Relaxed structures: P63/mmc WSe2(0001) on Pna21 MgGeN2(010)

6 cells of WSe2(0001) on 2 of MgGeN2(010), with [1-100] along [100]; the film is strained by +4.3% and −3.9% in the plane and +0.4% along its normal. The learned potential PET-MAD placed the film on the substrate, for up to three pairs of terminations. DFT then relaxed up to 6 Å on each side of the interface, with the rest of the substrate held and the rest of the film rigid, and the same atoms of each slab alone.

The interface (24 Ge, 24 Mg, 48 N, 48 Se and 24 W atoms), relaxed in r2SCAN+rVV10:
168
Lattice="0 5.4905 0 -10.3235 0 0 0 0 57.6" pbc="T T F"
N -7.242 2.248 6.634
N -2.08 2.248 6.634
Mg -5.24 2.253 6.793
Mg -0.079 2.253 6.793
N -9.616 0.36 6.91
N -4.454 0.36 6.91
Ge -7.863 0.684 7.07
Ge -2.702 0.684 7.07
N -7.038 5.142 8.314
N -1.877 5.142 8.314
Mg -7.753 3.246 8.362
Mg -2.591 3.246 8.362
Ge -5.182 5.087 8.419
Ge -0.021 5.087 8.419
N -9.848 3.3 8.528
N -4.686 3.3 8.528
N -9.836 0.559 9.945
N -4.675 0.559 9.945
Mg -7.737 0.473 10.115
Mg -2.575 0.473 10.115
Ge -5.209 2.349 10.057
Ge -0.047 2.349 10.057
N -7.064 2.425 10.177
N -1.902 2.425 10.177
N -9.642 3.075 11.594
N -4.48 3.075 11.594
Ge -7.783 3.15 11.717
Ge -2.621 3.15 11.717
Mg -5.162 5.024 11.699
Mg 0 5.024 11.699
N -7.254 4.941 11.832
N -2.093 4.941 11.832
N -7.254 2.195 13.238
N -2.093 2.195 13.238
Ge -7.783 0.405 13.354
Ge -2.621 0.405 13.354
Mg -5.162 2.278 13.371
Mg 0 2.278 13.371
N -9.642 0.33 13.476
N -4.48 0.33 13.476
N -7.061 5.161 14.891
N -1.9 5.161 14.891
Mg -7.743 3.212 14.996
Mg -2.581 3.212 14.996
Ge -5.202 5.086 15.013
Ge -0.04 5.086 15.013
N -9.835 3.295 15.129
N -4.673 3.295 15.129
N -9.835 0.55 16.535
N -4.673 0.55 16.535
Mg -7.743 0.467 16.668
Mg -2.581 0.467 16.668
Ge -5.202 2.34 16.65
Ge -0.04 2.34 16.65
N -7.061 2.415 16.773
N -1.9 2.415 16.773
N -9.642 3.075 18.187
N -4.48 3.075 18.187
Ge -7.783 3.15 18.31
Ge -2.621 3.15 18.31
Mg -5.162 5.024 18.292
Mg 0 5.024 18.292
N -7.254 4.941 18.426
N -2.093 4.941 18.426
N -7.254 2.195 19.831
N -2.093 2.195 19.831
Ge -7.783 0.405 19.947
Ge -2.621 0.405 19.947
Mg -5.162 2.278 19.964
Mg 0 2.278 19.964
N -9.641 0.333 20.079
N -4.479 0.33 20.079
N -7.067 5.171 21.489
N -1.901 5.172 21.489
Mg -7.74 3.219 21.555
Mg -2.579 3.221 21.557
Ge -5.208 5.091 21.62
Ge -0.042 5.095 21.619
N -9.836 3.303 21.706
N -4.675 3.3 21.718
N -4.679 0.555 23.142
N -9.841 0.559 23.152
Ge -0.019 2.349 23.239
Mg -7.746 0.494 23.308
Mg -2.597 0.5 23.292
Ge -5.187 2.34 23.251
N -7.045 2.39 23.346
N -1.877 2.395 23.35
Ge -7.851 3.437 24.591
Ge -2.708 3.414 24.606
N -9.616 3.154 24.722
N -4.462 3.1 24.758
Mg -5.165 5.033 24.936
Mg -0.103 5.034 24.909
N -7.191 4.992 25.015
N -2.118 5.003 25.017
Se -7.744 0.176 27.94
Se -4.311 0.179 27.867
Se -0.784 0.18 27.906
Se -9.419 2.909 27.946
Se -6.041 2.915 27.902
Se -2.542 2.92 27.875
W -2.557 1.052 29.524
W -4.284 3.795 29.526
W -9.43 1.058 29.619
W -6.015 1.056 29.572
W -7.72 3.811 29.605
W -0.835 3.801 29.563
Se -4.268 0.165 31.19
Se -0.867 0.173 31.225
Se -5.975 2.921 31.229
Se -2.572 2.908 31.193
Se -7.706 0.181 31.273
Se -9.454 2.934 31.263
Se -7.719 2.204 34.547
Se -4.278 2.204 34.547
Se -0.837 2.204 34.547
Se -9.44 4.95 34.547
Se -5.998 4.95 34.547
Se -2.557 4.95 34.547
W -9.44 1.321 36.211
W -5.998 1.321 36.211
W -2.557 1.321 36.211
W -7.719 4.066 36.211
W -4.278 4.066 36.211
W -0.837 4.066 36.211
Se -7.719 2.205 37.876
Se -4.278 2.205 37.876
Se -0.837 2.205 37.876
Se -9.44 4.95 37.876
Se -5.999 4.95 37.876
Se -2.558 4.95 37.876
Se -9.44 1.32 41.121
Se -5.999 1.32 41.121
Se -2.558 1.32 41.121
Se -7.72 4.066 41.121
Se -4.279 4.066 41.121
Se -0.837 4.066 41.121
W -7.72 2.203 42.785
W -4.279 2.203 42.785
W -0.837 2.203 42.785
W -9.44 4.948 42.785
W -5.999 4.948 42.785
W -2.558 4.948 42.785
Se -9.441 1.319 44.449
Se -6 1.319 44.449
Se -2.558 1.319 44.449
Se -7.72 4.065 44.449
Se -4.279 4.065 44.449
Se -0.838 4.065 44.449
Se -7.71 2.19 47.797
Se -4.269 2.19 47.797
Se -0.828 2.19 47.797
Se -9.431 4.935 47.797
Se -5.989 4.935 47.797
Se -2.548 4.935 47.797
W -9.431 1.308 49.456
W -5.99 1.308 49.456
W -2.549 1.308 49.456
W -7.71 4.054 49.456
W -4.269 4.054 49.456
W -0.828 4.054 49.456
Se -7.708 2.193 51.117
Se -4.267 2.193 51.117
Se -0.825 2.193 51.117
Se -9.428 4.938 51.117
Se -5.987 4.938 51.117
Se -2.546 4.938 51.117

The strained slab of P63/mmc WSe2(0001) alone (48 Se and 24 W atoms), relaxed in r2SCAN+rVV10:
72
Lattice="0 5.4905 0 -10.3235 0 0 0 0 38.4" pbc="T T F"
Se -7.714 0.184 7.608
Se -4.273 0.184 7.608
Se -0.832 0.184 7.608
Se -9.434 2.929 7.608
Se -5.993 2.929 7.608
Se -2.552 2.929 7.608
W -9.434 1.066 9.268
W -5.993 1.066 9.268
W -2.552 1.066 9.268
W -7.714 3.811 9.268
W -4.272 3.811 9.268
W -0.831 3.811 9.268
Se -7.714 0.183 10.928
Se -4.272 0.183 10.928
Se -0.831 0.183 10.928
Se -9.434 2.929 10.928
Se -5.993 2.929 10.928
Se -2.552 2.929 10.928
Se -7.717 2.089 14.179
Se -4.276 2.089 14.179
Se -0.835 2.089 14.179
Se -9.438 4.834 14.179
Se -5.996 4.834 14.179
Se -2.555 4.834 14.179
W -9.438 1.206 15.844
W -5.997 1.206 15.844
W -2.555 1.206 15.844
W -7.717 3.951 15.844
W -4.276 3.951 15.844
W -0.835 3.951 15.844
Se -7.718 2.09 17.509
Se -4.276 2.09 17.509
Se -0.835 2.09 17.509
Se -9.438 4.835 17.509
Se -5.997 4.835 17.509
Se -2.556 4.835 17.509
Se -9.438 1.205 20.753
Se -5.997 1.205 20.753
Se -2.556 1.205 20.753
Se -7.718 3.95 20.753
Se -4.277 3.95 20.753
Se -0.836 3.95 20.753
W -7.718 2.087 22.418
W -4.277 2.087 22.418
W -0.836 2.087 22.418
W -9.438 4.833 22.418
W -5.997 4.833 22.418
W -2.556 4.833 22.418
Se -9.439 1.204 24.082
Se -5.998 1.204 24.082
Se -2.557 1.204 24.082
Se -7.718 3.949 24.082
Se -4.277 3.949 24.082
Se -0.836 3.949 24.082
Se -7.708 2.075 27.43
Se -4.267 2.075 27.43
Se -0.826 2.075 27.43
Se -9.429 4.82 27.43
Se -5.988 4.82 27.43
Se -2.546 4.82 27.43
W -9.429 1.193 29.088
W -5.988 1.193 29.088
W -2.547 1.193 29.088
W -7.708 3.938 29.088
W -4.267 3.938 29.088
W -0.826 3.938 29.088
Se -7.706 2.078 30.749
Se -4.265 2.078 30.749
Se -0.824 2.078 30.749
Se -9.427 4.823 30.749
Se -5.985 4.823 30.749
Se -2.544 4.823 30.749

The interface (24 Ge, 24 Mg, 48 N, 48 Se and 24 W atoms), relaxed in r2SCAN+rVV10:
168
Lattice="0 5.4905 0 -10.3235 0 0 0 0 57.6" pbc="T T F"
N -9.661 3.072 6.563
N -4.499 3.072 6.563
Mg -5.223 4.936 6.713
Mg -0.061 4.936 6.713
N -7.23 4.948 6.847
N -2.068 4.948 6.847
Ge -7.996 3.316 6.98
Ge -2.834 3.316 6.98
N -7.238 2.194 8.217
N -2.076 2.194 8.217
Ge -7.791 0.418 8.332
Ge -2.629 0.418 8.332
Mg -5.177 2.266 8.312
Mg -0.015 2.266 8.312
N -9.643 0.328 8.451
N -4.481 0.328 8.451
N -7.062 5.176 9.872
N -1.9 5.176 9.872
Mg -7.742 3.223 10.012
Mg -2.58 3.223 10.012
Ge -5.204 5.089 9.997
Ge -0.043 5.089 9.997
N -9.845 3.295 10.107
N -4.683 3.295 10.107
N -9.835 0.55 11.516
N -4.673 0.55 11.516
Mg -7.743 0.467 11.649
Mg -2.581 0.467 11.649
Ge -5.202 2.34 11.632
Ge -0.04 2.34 11.632
N -7.061 2.415 11.755
N -1.9 2.415 11.755
N -9.642 3.075 13.169
N -4.48 3.075 13.169
Ge -7.783 3.15 13.291
Ge -2.621 3.15 13.291
Mg -5.162 5.024 13.274
Mg 0 5.024 13.274
N -7.254 4.941 13.407
N -2.093 4.941 13.407
N -7.254 2.195 14.813
N -2.093 2.195 14.813
Ge -7.783 0.405 14.928
Ge -2.621 0.405 14.928
Mg -5.162 2.278 14.946
Mg 0 2.278 14.946
N -9.642 0.33 15.051
N -4.48 0.33 15.051
N -7.061 5.161 16.465
N -1.9 5.161 16.465
Mg -7.743 3.212 16.57
Mg -2.581 3.212 16.57
Ge -5.202 5.086 16.588
Ge -0.04 5.086 16.588
N -9.835 3.295 16.704
N -4.673 3.295 16.704
N -9.835 0.55 18.109
N -4.673 0.55 18.109
Mg -7.743 0.467 18.242
Mg -2.581 0.467 18.242
Ge -5.202 2.34 18.225
Ge -0.04 2.34 18.225
N -7.061 2.415 18.348
N -1.9 2.415 18.348
N -9.642 3.075 19.762
N -4.48 3.075 19.762
Ge -7.783 3.15 19.884
Ge -2.621 3.15 19.884
Mg -5.162 5.024 19.867
Mg 0 5.024 19.867
N -7.257 4.94 20.011
N -2.096 4.94 20.007
N -7.264 2.197 21.412
N -2.1 2.199 21.411
Ge -7.788 0.403 21.537
Ge -2.63 0.406 21.531
Mg -5.167 2.268 21.507
Mg -0.002 2.274 21.517
N -9.648 0.322 21.64
N -4.49 0.318 21.634
N -7.069 5.157 23.084
N -1.909 5.16 23.07
Mg -7.753 3.215 23.214
Mg -2.602 3.223 23.21
Ge -5.21 5.075 23.182
Ge -0.058 5.086 23.184
N -9.813 3.315 23.306
N -4.658 3.301 23.287
Ge -5.389 2.168 24.532
N -4.606 0.542 24.644
Ge -0.253 2.209 24.558
N -9.833 0.56 24.667
Mg -7.822 0.525 24.852
Mg -2.593 0.53 24.858
N -7.064 2.383 24.939
N -1.93 2.438 24.958
Se -1.744 0.504 27.819
Se -10.298 3.271 27.819
Se -3.478 3.264 27.832
Se -8.558 0.511 27.857
Se -5.186 0.509 27.875
Se -6.872 3.267 27.883
W -6.875 1.409 29.544
W -3.452 1.401 29.499
W 0 1.399 29.468
W -8.597 4.138 29.522
W -5.166 4.144 29.544
W -1.725 4.128 29.475
Se -1.714 0.506 31.132
Se -0.015 3.248 31.148
Se -8.626 0.522 31.168
Se -5.148 0.524 31.197
Se -6.889 3.269 31.21
Se -3.422 3.256 31.169
Se -6.882 1.339 34.423
Se -3.441 1.339 34.423
Se 0 1.339 34.423
Se -8.602 4.085 34.423
Se -5.161 4.085 34.423
Se -1.72 4.085 34.423
W -8.603 0.456 36.087
W -5.161 0.456 36.087
W -1.72 0.456 36.087
W -6.882 3.201 36.087
W -3.441 3.201 36.087
W 0 3.201 36.087
Se -6.882 1.34 37.752
Se -3.441 1.34 37.752
Se 0 1.34 37.752
Se -8.603 4.085 37.752
Se -5.162 4.085 37.752
Se -1.72 4.085 37.752
Se -8.603 0.455 40.997
Se -5.162 0.455 40.997
Se -1.721 0.455 40.997
Se -6.883 3.2 40.997
Se -3.441 3.2 40.997
Se 0 3.2 40.997
W -6.883 1.338 42.661
W -3.442 1.338 42.661
W 0 1.338 42.661
W -8.603 4.083 42.661
W -5.162 4.083 42.661
W -1.721 4.083 42.661
Se -8.604 0.454 44.325
Se -5.162 0.454 44.325
Se -1.721 0.454 44.325
Se -6.883 3.2 44.325
Se -3.442 3.2 44.325
Se -0.001 3.2 44.325
Se -10.314 1.325 47.673
Se -6.873 1.325 47.673
Se -3.432 1.325 47.673
Se -8.594 4.07 47.673
Se -5.152 4.07 47.673
Se -1.711 4.07 47.673
W -8.594 0.443 49.332
W -5.153 0.443 49.332
W -1.711 0.443 49.332
W -10.314 3.189 49.332
W -6.873 3.189 49.332
W -3.432 3.189 49.332
Se -10.312 1.328 50.993
Se -6.871 1.328 50.993
Se -3.429 1.328 50.993
Se -8.591 4.073 50.993
Se -5.15 4.073 50.993
Se -1.709 4.073 50.993
